Relaxed crystal structures

FeAlO4 (P21/c), relaxed in r2SCAN:
{"group": "P2_1/c", "cell": {"a": 5.219, "b": 4.329, "c": 5.218, "beta": 114.98}, "sites": [["Al", "2a", 0, 0, 0], ["Fe", "2d", 0.5, 0, 0.5], ["O", "4e", 0.1627, 0.1933, 0.3533], ["O", "4e", 0.3465, 0.7121, 0.6648]]}

FeGaO4 (P21/c), relaxed in r2SCAN:
{"group": "P2_1/c", "cell": {"a": 5.314, "b": 4.404, "c": 5.291, "beta": 113.82}, "sites": [["Ga", "2a", 0, 0, 0], ["Fe", "2d", 0.5, 0, 0.5], ["O", "4e", 0.1707, 0.1847, 0.3624], ["O", "4e", 0.3539, 0.7184, 0.6746]]}

LuRuO4 (P21/c), relaxed in r2SCAN:
{"group": "P2_1/c", "cell": {"a": 5.73, "b": 4.819, "c": 5.619, "beta": 110.51}, "sites": [["Lu", "2a", 0, 0, 0], ["Ru", "2d", 0.5, 0, 0.5], ["O", "4e", 0.1755, 0.1596, 0.3827], ["O", "4e", 0.3726, 0.7143, 0.6799]]}
